Relaxed point defects in ZrTi5N4 (C2/m)

Each is one defect in a periodic cell, named by the atoms that it adds and removes. Nearby atoms may have rearranged, and its site needn't be the most stable one. Unless it was free, the lattice is the bulk crystal's, which may come from another functional.

One interstitial Be atom (BeN32Ti40Zr8), relaxed in r2SCAN with the lattice free:
81
Lattice="-13.1186 0 -0.092 14.713 -6.1256 -5.8739 -29.426 0 11.7479" pbc="T T T"
N 1.167 -4.592 -4.412
Ti 3.272 -4.603 -4.071
Ti -5.727 -4.596 -3.011
Ti -8.293 -3.072 -1.964
Ti -1.797 -4.591 -1.932
N 0.305 -4.6 -1.628
N -6.193 -3.069 -1.635
Ti -10.696 -4.618 -0.963
Ti -10.705 -1.545 -0.983
Ti -4.154 -3.066 -0.911
N -8.662 -4.591 -0.554
N -2.139 -3.065 -0.555
N -8.695 -1.537 -0.595
Zr -6.538 -4.59 -0.005
Zr -0.01 -3.075 -0.025
Zr -6.567 -1.534 -0.037
N -11.005 -0.003 0.43
N -4.422 -4.596 0.527
N -10.993 -3.066 0.457
N -4.445 -1.534 0.507
Ti -8.983 -3.066 0.836
Ti -2.434 -1.541 0.849
Ti -8.976 -0.003 0.824
Ti -2.418 -4.596 0.878
N -13.489 -4.593 1.505
N -13.546 -1.54 1.462
N -6.928 -3.061 1.575
N -6.917 -0.003 1.568
Ti -11.384 -4.585 1.841
Ti -11.441 -1.529 1.803
Ti -4.802 -3.059 1.898
Ti -4.808 -0.003 1.878
Ti -20.468 -4.597 2.861
Ti -13.928 -3.073 2.881
Ti -20.44 -1.536 2.863
Ti -13.967 -0.003 2.869
Be -11.83 -0.003 3.375
Ti -16.489 -4.594 3.931
Ti -23.006 -3.06 3.91
Ti -16.51 -1.541 3.942
Ti -22.89 -0.003 3.974
N -14.369 -4.59 4.248
N -20.906 -3.063 4.239
N -14.408 -1.532 4.246
N -20.835 -0.003 4.26
Ti -25.418 -4.587 4.891
Ti -25.409 -1.514 4.911
Ti -18.867 -3.066 4.963
Ti -18.852 -0.003 4.984
N -23.408 -4.595 5.279
N -16.852 -3.067 5.319
N -23.375 -1.541 5.32
N -16.841 -0.003 5.321
Zr -21.28 -4.598 5.837
Zr -14.723 -3.057 5.849
Zr -21.251 -1.542 5.869
Zr -14.722 -0.003 5.875
N -25.706 -3.066 6.331
N -19.158 -4.598 6.381
N -19.135 -1.536 6.401
N -25.703 -0.003 6.353
Ti -17.147 -4.591 6.723
Ti -23.696 -3.066 6.71
Ti -23.679 -0.003 6.739
Ti -17.131 -1.536 6.752
N -21.641 -3.071 7.449
N -28.202 -1.54 7.379
N -21.624 -0.003 7.457
Ti -26.097 -1.547 7.714
Ti -19.515 -3.073 7.772
Ti -19.511 -0.003 7.779
Ti -35.181 -1.535 8.735
Ti -28.641 -3.059 8.755
Ti -28.638 -0.003 8.755
Ti -31.202 -1.538 9.805
Ti -37.733 -0.003 9.776
N -29.082 -1.542 10.122
N -35.633 -0.003 10.106
Ti -33.585 -0.003 10.823
N -31.573 -0.003 11.183
Zr -29.446 -0.003 11.703
